Relaxed structures from a DFT study of the etch step (*O)2(*S)SiF + HF(g) → (*O)2SiF2 + *SH (HF breaking the Si-S back bond; S in place of one of the site's O neighbours) on α-cristobalite SiO2(101) with 4.9 single silanols per nm²

They can include metastable forms, forms that only their symmetry keeps from distorting, and reference structures, such as a clean host or a free molecule. Many lattices were held, and may come from another functional. Learned potentials proposed many of the starting structures, and made any amorphous part.

A slab (2 F, 16 H, 62 O, 1 S and 32 Si atoms), relaxed in r2SCAN+rVV10 with the first 40 atoms held:
113
Lattice="12.8567 0 0 -2.0524 12.6918 0 0 0 22.5" pbc="T T F"
H 7.08 2.814 6
H 3.353 5.987 6
H -0.375 9.16 6
H 8.755 12.333 6
H 1.73 0.184 6.474
H 10.859 3.357 6.474
H 7.132 6.53 6.474
H 3.405 9.703 6.474
O 5.86 1.102 7.332
O 2.133 4.275 7.332
O 11.262 7.448 7.332
O 7.535 10.621 7.332
Si 6.589 2.542 7.355
Si 2.862 5.715 7.355
Si -0.866 8.888 7.355
Si 8.264 12.061 7.355
Si 2.254 0.295 7.843
O 9.267 0.518 7.774
Si 11.383 3.467 7.843
O 5.539 3.691 7.774
Si 7.656 6.64 7.843
O 1.812 6.864 7.774
Si 3.929 9.813 7.843
O 10.941 10.037 7.774
O 0 2.816 7.898
O 9.129 5.989 7.898
O 5.402 9.162 7.898
O 1.675 12.335 7.898
Si 5.232 0.017 8.345
O 2.383 1.84 8.29
Si 1.505 3.19 8.345
O 11.512 5.013 8.29
Si 10.634 6.363 8.345
O 7.785 8.186 8.29
Si 6.907 9.536 8.345
O 4.058 11.358 8.29
O 7.806 2.577 8.414
O 4.078 5.75 8.414
O 0.351 8.923 8.414
O 9.481 12.096 8.414
Si 9.101 1.716 8.856
O 10.409 2.666 8.869
Si 5.378 4.891 8.854
O 6.679 5.849 8.864
Si 1.65 8.065 8.853
O 2.953 9.022 8.866
Si 10.778 11.237 8.852
O -0.774 12.191 8.865
O 5.245 0.644 9.831
O 1.564 3.875 9.804
O 10.682 7.048 9.802
O 6.906 10.171 9.83
O 5.207 4.29 10.345
O 10.552 10.671 10.346
O 8.9 1.146 10.375
O 1.46 7.488 10.35
Si 4.529 0.383 11.247
O 0.265 2.147 11.224
O 9.167 5.443 11.176
Si 10.001 6.828 11.241
O 1.687 11.663 11.206
Si 0.947 3.614 11.265
O 5.521 8.498 11.313
Si 6.287 9.921 11.297
O 3.543 1.611 11.588
O -0.126 4.769 11.614
O 9.008 8.042 11.591
O 5.254 11.132 11.634
Si 9.55 1.464 11.825
Si 5.727 4.486 11.869
Si 1.963 7.675 11.88
Si 11.085 10.838 11.867
O 11.006 0.798 11.961
O -0.319 10.152 12.016
O 9.695 3.051 12.076
O 7.218 3.89 12.074
O 3.432 7.048 12.088
O 5.817 6.05 12.247
O -1.571 12.399 12.25
Si 12.547 1.109 12.33
Si 8.747 4.35 12.296
O 2.086 9.244 12.269
Si 1.197 10.59 12.327
O 5.668 0.356 12.401
O 2.121 3.687 12.377
O 11.168 6.78 12.361
Si 4.971 7.419 12.406
O 7.459 9.999 12.4
Si 3.387 2.746 12.741
Si -0.376 5.915 12.737
O 4.716 3.661 12.83
O 0.907 6.897 12.833
Si 8.768 9.125 12.785
Si 4.88 12.149 12.82
O 10.059 10.092 12.857
S 8.463 0.718 13.512
O -0.174 1.788 13.803
O 8.974 4.978 13.78
O 1.354 11.309 13.783
O 5.096 8.018 13.901
H 9.885 4.956 14.112
F 4.454 11.32 14.106
H 0.696 1.712 14.22
O 3 2.032 14.153
O -0.762 5.216 14.157
O 8.411 8.349 14.163
H 3.394 1.171 14.335
H 8.745 7.451 14.276
H 5.978 8.195 14.251
H -0.335 4.38 14.376
H 1.998 10.921 14.384
H 7.835 11.977 14.403
F 8.438 11.408 14.841

A slab (2 F, 16 H, 62 O, 1 S and 32 Si atoms), relaxed in r2SCAN+rVV10 with the first 40 atoms held:
113
Lattice="12.8567 0 0 -2.0524 12.6918 0 0 0 22.5" pbc="T T F"
H 7.08 2.814 6
H 3.353 5.987 6
H -0.375 9.16 6
H 8.755 12.333 6
H 1.73 0.184 6.474
H 10.859 3.357 6.474
H 7.132 6.53 6.474
H 3.405 9.703 6.474
O 5.86 1.102 7.332
O 2.133 4.275 7.332
O 11.262 7.448 7.332
O 7.535 10.621 7.332
Si 6.589 2.542 7.355
Si 2.862 5.715 7.355
Si -0.866 8.888 7.355
Si 8.264 12.061 7.355
Si 2.254 0.295 7.843
O 9.267 0.518 7.774
Si 11.383 3.467 7.843
O 5.539 3.691 7.774
Si 7.656 6.64 7.843
O 1.812 6.864 7.774
Si 3.929 9.813 7.843
O 10.941 10.037 7.774
O 0 2.816 7.898
O 9.129 5.989 7.898
O 5.402 9.162 7.898
O 1.675 12.335 7.898
Si 5.232 0.017 8.345
O 2.383 1.84 8.29
Si 1.505 3.19 8.345
O 11.512 5.013 8.29
Si 10.634 6.363 8.345
O 7.785 8.186 8.29
Si 6.907 9.536 8.345
O 4.058 11.358 8.29
O 7.806 2.577 8.414
O 4.078 5.75 8.414
O 0.351 8.923 8.414
O 9.481 12.096 8.414
Si 9.106 1.718 8.855
O 10.413 2.664 8.85
Si 5.376 4.891 8.851
O 6.676 5.848 8.861
Si 1.647 8.056 8.855
O 2.949 9.02 8.87
Si 10.769 11.24 8.852
O -0.77 12.179 8.867
O 1.61 3.911 9.779
O 10.736 7.062 9.791
O 6.891 10.158 9.843
O 5.244 0.549 9.886
O 5.197 4.278 10.337
O 1.459 7.407 10.325
O 8.958 1.185 10.383
O 10.436 10.743 10.351
O 8.974 5.703 11.143
O 0.358 2.14 11.163
Si 1.003 3.619 11.23
Si 10.022 6.926 11.217
Si 4.534 0.285 11.315
O 5.518 8.445 11.291
Si 6.272 9.876 11.303
O 1.617 11.609 11.262
O 9.188 8.255 11.54
O 3.601 1.559 11.649
O -0.127 4.713 11.576
O 9.816 3.328 11.688
O 5.237 11.057 11.711
Si 9.623 1.717 11.773
Si 5.749 4.463 11.85
Si 1.902 7.606 11.872
O -0.481 10.117 11.913
Si 10.986 10.918 11.86
O 11.032 0.972 12.022
O 7.259 3.903 12.007
O 3.402 7.073 12.125
Si 8.766 4.471 12.168
O 1.861 9.166 12.23
Si 12.598 1.194 12.321
O 2.187 3.699 12.331
O 5.79 6.02 12.251
Si 1.018 10.526 12.323
O -1.574 12.457 12.25
O 11.149 6.712 12.357
Si 4.957 7.394 12.406
O 7.41 9.952 12.441
O 5.603 0.139 12.552
Si 3.426 2.742 12.743
Si -0.405 5.824 12.719
O 4.78 3.614 12.835
O 0.888 6.784 12.832
Si 8.787 9.195 12.789
O 9.946 10.311 12.941
Si 4.463 11.582 13.007
S 8.441 1.416 13.483
F 3.517 10.44 13.564
O 9.038 4.967 13.691
O -0.046 1.918 13.769
O 0.976 11.186 13.814
O 5.146 7.995 13.895
H 9.291 0.511 13.987
H 9.95 4.889 14.014
H 0.859 1.884 14.121
O -0.802 5.074 14.112
O 8.494 8.343 14.138
O 2.97 2.099 14.173
H -0.456 4.179 14.236
H 6.046 8.061 14.237
H 8.93 7.492 14.263
F 5.328 11.768 14.309
H 3.382 1.268 14.432
H 1.637 10.844 14.421

A slab (2 F, 16 H, 62 O, 1 S and 32 Si atoms), relaxed in r2SCAN+rVV10 with the first 40 atoms held:
113
Lattice="12.8567 0 0 -2.0524 12.6918 0 0 0 22.5" pbc="T T F"
H 7.08 2.814 6
H 3.353 5.987 6
H -0.375 9.16 6
H 8.755 12.333 6
H 1.73 0.184 6.474
H 10.859 3.357 6.474
H 7.132 6.53 6.474
H 3.405 9.703 6.474
O 5.86 1.102 7.332
O 2.133 4.275 7.332
O 11.262 7.448 7.332
O 7.535 10.621 7.332
Si 6.589 2.542 7.355
Si 2.862 5.715 7.355
Si -0.866 8.888 7.355
Si 8.264 12.061 7.355
Si 2.254 0.295 7.843
O 9.267 0.518 7.774
Si 11.383 3.467 7.843
O 5.539 3.691 7.774
Si 7.656 6.64 7.843
O 1.812 6.864 7.774
Si 3.929 9.813 7.843
O 10.941 10.037 7.774
O 0 2.816 7.898
O 9.129 5.989 7.898
O 5.402 9.162 7.898
O 1.675 12.335 7.898
Si 5.232 0.017 8.345
O 2.383 1.84 8.29
Si 1.505 3.19 8.345
O 11.512 5.013 8.29
Si 10.634 6.363 8.345
O 7.785 8.186 8.29
Si 6.907 9.536 8.345
O 4.058 11.358 8.29
O 7.806 2.577 8.414
O 4.078 5.75 8.414
O 0.351 8.923 8.414
O 9.481 12.096 8.414
Si 1.649 8.06 8.845
Si 9.102 1.715 8.86
O 10.409 2.668 8.868
Si 5.377 4.891 8.856
O 6.679 5.849 8.863
O 2.949 9.023 8.869
Si 10.782 11.239 8.854
O -0.772 12.193 8.865
O 5.193 0.635 9.842
O 1.559 3.928 9.77
O 10.69 7.047 9.803
O 6.916 10.175 9.828
O 1.444 7.427 10.316
O 8.909 1.148 10.38
O 5.211 4.298 10.352
O 10.602 10.681 10.362
O 0.345 2.176 11.206
Si 0.964 3.669 11.235
O 9.169 5.462 11.195
Si 10.014 6.838 11.246
Si 4.535 0.436 11.301
O 5.483 8.522 11.283
Si 6.267 9.935 11.283
O 1.664 11.725 11.341
O -0.151 4.782 11.591
O 9.041 8.076 11.579
O 5.247 11.156 11.606
O 3.566 1.665 11.682
Si 9.567 1.464 11.833
Si 1.964 7.631 11.833
O 11.057 0.859 11.923
Si 5.741 4.516 11.872
Si 11.086 10.887 11.895
O 3.433 7.013 12.047
O 9.691 3.057 12.079
O 7.223 3.907 12.079
O 2.095 9.218 12.131
O -0.332 10.185 12.147
O 5.85 6.089 12.22
Si 12.587 1.17 12.317
O 2.162 3.819 12.301
Si 8.753 4.357 12.308
O -1.546 12.445 12.261
O 5.721 0.407 12.402
O 11.175 6.8 12.372
Si 4.96 7.429 12.371
O 7.425 9.978 12.405
Si 1.218 10.546 12.353
Si -0.376 5.915 12.732
Si 3.374 2.858 12.781
O 0.912 6.896 12.819
Si 8.764 9.147 12.765
Si 4.927 12.182 12.808
O 4.732 3.732 12.864
O 10.003 10.185 12.865
S 8.566 0.637 13.519
O -0.128 1.868 13.78
O 8.983 4.982 13.793
O 5.042 8.038 13.867
O 1.533 11 13.909
H 0.779 1.913 14.131
H 9.891 4.944 14.13
O -0.747 5.204 14.148
F 4.45 11.319 14.065
O 2.839 2.302 14.195
H 5.913 8.21 14.244
O 8.448 8.394 14.166
H 2.4 10.693 14.214
H -0.358 4.34 14.329
H 8.806 7.51 14.306
H 3.231 1.571 14.713
H 1.307 12.142 14.913
F 3.387 0.164 15.562

A slab (2 F, 16 H, 62 O, 1 S and 32 Si atoms), relaxed in r2SCAN+rVV10 with the first 40 atoms held:
113
Lattice="12.8567 0 0 -2.0524 12.6918 0 0 0 22.5" pbc="T T F"
H 7.08 2.814 6
H 3.353 5.987 6
H -0.375 9.16 6
H 8.755 12.333 6
H 1.73 0.184 6.474
H 10.859 3.357 6.474
H 7.132 6.53 6.474
H 3.405 9.703 6.474
O 5.86 1.102 7.332
O 2.133 4.275 7.332
O 11.262 7.448 7.332
O 7.535 10.621 7.332
Si 6.589 2.542 7.355
Si 2.862 5.715 7.355
Si -0.866 8.888 7.355
Si 8.264 12.061 7.355
Si 2.254 0.295 7.843
O 9.267 0.518 7.774
Si 11.383 3.467 7.843
O 5.539 3.691 7.774
Si 7.656 6.64 7.843
O 1.812 6.864 7.774
Si 3.929 9.813 7.843
O 10.941 10.037 7.774
O 0 2.816 7.898
O 9.129 5.989 7.898
O 5.402 9.162 7.898
O 1.675 12.335 7.898
Si 5.232 0.017 8.345
O 2.383 1.84 8.29
Si 1.505 3.19 8.345
O 11.512 5.013 8.29
Si 10.634 6.363 8.345
O 7.785 8.186 8.29
Si 6.907 9.536 8.345
O 4.058 11.358 8.29
O 7.806 2.577 8.414
O 4.078 5.75 8.414
O 0.351 8.923 8.414
O 9.481 12.096 8.414
Si 1.649 8.062 8.847
Si 9.102 1.715 8.862
O 10.409 2.668 8.867
Si 5.378 4.891 8.854
O 6.679 5.85 8.862
O 2.949 9.025 8.868
Si 10.778 11.238 8.85
O -0.771 12.188 8.867
O 5.197 0.619 9.846
O 1.568 3.913 9.781
O 10.7 7.051 9.8
O 6.923 10.171 9.829
O 5.213 4.296 10.348
O 1.449 7.457 10.332
O 10.555 10.672 10.346
O 8.916 1.151 10.382
O 0.353 2.152 11.208
Si 0.97 3.645 11.244
O 9.179 5.453 11.173
Si 10.021 6.829 11.238
Si 4.56 0.443 11.316
O 5.475 8.55 11.302
Si 6.28 9.952 11.29
O 1.681 11.738 11.404
O -0.146 4.761 11.595
O 9.04 8.059 11.576
O 5.288 11.194 11.607
O 3.595 1.684 11.669
Si 9.577 1.467 11.835
O 11.063 0.847 11.922
Si 5.751 4.529 11.863
Si 1.963 7.64 11.854
Si 11.078 10.855 11.866
O -0.34 10.129 12.031
O 9.712 3.063 12.069
O 7.231 3.913 12.069
O 3.435 7.026 12.055
O 5.86 6.104 12.193
O 2.07 9.216 12.222
O -1.541 12.408 12.244
Si 12.598 1.136 12.313
O 2.15 3.786 12.334
Si 8.764 4.355 12.292
O 5.747 0.419 12.409
O 11.18 6.785 12.367
Si 4.965 7.439 12.377
O 7.443 9.974 12.409
Si 1.179 10.547 12.36
Si -0.373 5.899 12.73
Si 3.399 2.859 12.784
O 0.915 6.877 12.826
Si 8.771 9.126 12.766
Si 4.951 12.195 12.828
O 4.738 3.76 12.862
O 10.024 10.151 12.867
S 8.571 0.687 13.532
O -0.104 1.814 13.784
O 8.99 4.994 13.774
O 5.054 8.009 13.885
O 1.327 11.084 13.916
H 0.8 1.832 14.141
H 9.895 4.945 14.118
F 4.514 11.316 14.072
O 2.929 2.255 14.208
O -0.75 5.197 14.151
H 5.921 8.223 14.248
O 8.464 8.366 14.165
H 8.764 7.455 14.266
H -0.338 4.348 14.352
H 1.281 10.391 14.586
H 3.51 1.622 14.675
H 2.038 12.276 14.674
F 4.407 0.316 15.21

A slab (2 F, 16 H, 62 O, 1 S and 32 Si atoms), relaxed in r2SCAN+rVV10 with the first 40 atoms held:
113
Lattice="12.8567 0 0 -2.0524 12.6918 0 0 0 22.5" pbc="T T F"
H 7.08 2.814 6
H 3.353 5.987 6
H -0.375 9.16 6
H 8.755 12.333 6
H 1.73 0.184 6.474
H 10.859 3.357 6.474
H 7.132 6.53 6.474
H 3.405 9.703 6.474
O 5.86 1.102 7.332
O 2.133 4.275 7.332
O 11.262 7.448 7.332
O 7.535 10.621 7.332
Si 6.589 2.542 7.355
Si 2.862 5.715 7.355
Si -0.866 8.888 7.355
Si 8.264 12.061 7.355
Si 2.254 0.295 7.843
O 9.267 0.518 7.774
Si 11.383 3.467 7.843
O 5.539 3.691 7.774
Si 7.656 6.64 7.843
O 1.812 6.864 7.774
Si 3.929 9.813 7.843
O 10.941 10.037 7.774
O 0 2.816 7.898
O 9.129 5.989 7.898
O 5.402 9.162 7.898
O 1.675 12.335 7.898
Si 5.232 0.017 8.345
O 2.383 1.84 8.29
Si 1.505 3.19 8.345
O 11.512 5.013 8.29
Si 10.634 6.363 8.345
O 7.785 8.186 8.29
Si 6.907 9.536 8.345
O 4.058 11.358 8.29
O 7.806 2.577 8.414
O 4.078 5.75 8.414
O 0.351 8.923 8.414
O 9.481 12.096 8.414
Si 1.643 8.062 8.848
Si 10.781 11.239 8.849
Si 9.1 1.716 8.862
O 10.409 2.666 8.868
Si 5.377 4.892 8.859
O 6.681 5.849 8.863
O 2.953 9.014 8.869
O -0.773 12.193 8.866
O 5.247 0.642 9.831
O 1.583 3.893 9.793
O 10.707 7.044 9.801
O 6.911 10.129 9.853
O 1.375 7.474 10.325
O 10.575 10.672 10.347
O 8.898 1.157 10.384
O 5.211 4.318 10.362
O 0.306 2.135 11.177
Si 0.972 3.605 11.249
O 9.2 5.412 11.159
Si 10.042 6.789 11.237
O 1.75 11.624 11.222
Si 4.566 0.358 11.261
Si 6.297 9.878 11.326
O 5.531 8.461 11.371
O 3.555 1.564 11.619
O -0.122 4.734 11.614
O 9.05 8.01 11.588
O 5.28 11.096 11.667
Si 9.551 1.445 11.845
Si 1.946 7.622 11.831
O 11.034 0.817 11.916
Si 5.723 4.494 11.894
O 3.407 6.952 11.891
Si -1.732 10.861 11.858
O -0.292 10.163 12.034
O 9.686 3.034 12.125
O 7.222 3.912 12.079
O 2.102 9.183 12.234
O -1.542 12.417 12.246
Si 12.567 1.126 12.295
Si 8.754 4.347 12.3
O 5.786 6.042 12.34
Si 1.246 10.546 12.335
O 5.725 0.355 12.393
O 2.141 3.668 12.365
O 11.194 6.751 12.367
Si 4.877 7.385 12.411
O 7.479 9.925 12.435
Si 3.397 2.721 12.747
Si -0.356 5.873 12.745
Si 8.835 9.112 12.744
O 4.732 3.624 12.836
O 0.927 6.852 12.831
Si 4.926 12.14 12.841
O 10.069 10.139 12.85
S 8.552 0.628 13.535
O -0.149 1.823 13.762
O 8.985 5.04 13.76
O 1.414 11.217 13.809
O 4.705 7.976 13.886
H 9.884 4.968 14.117
F 4.44 11.321 14.116
H 0.735 1.772 14.157
O 2.978 2.04 14.168
O -0.745 5.167 14.16
H 8.791 7.376 14.184
O 8.645 8.334 14.182
H -0.37 4.296 14.336
H 2.184 10.932 14.314
H 3.402 1.208 14.405
H 5.407 8.332 14.463
H 7.423 8.727 15.079
F 6.589 8.942 15.506
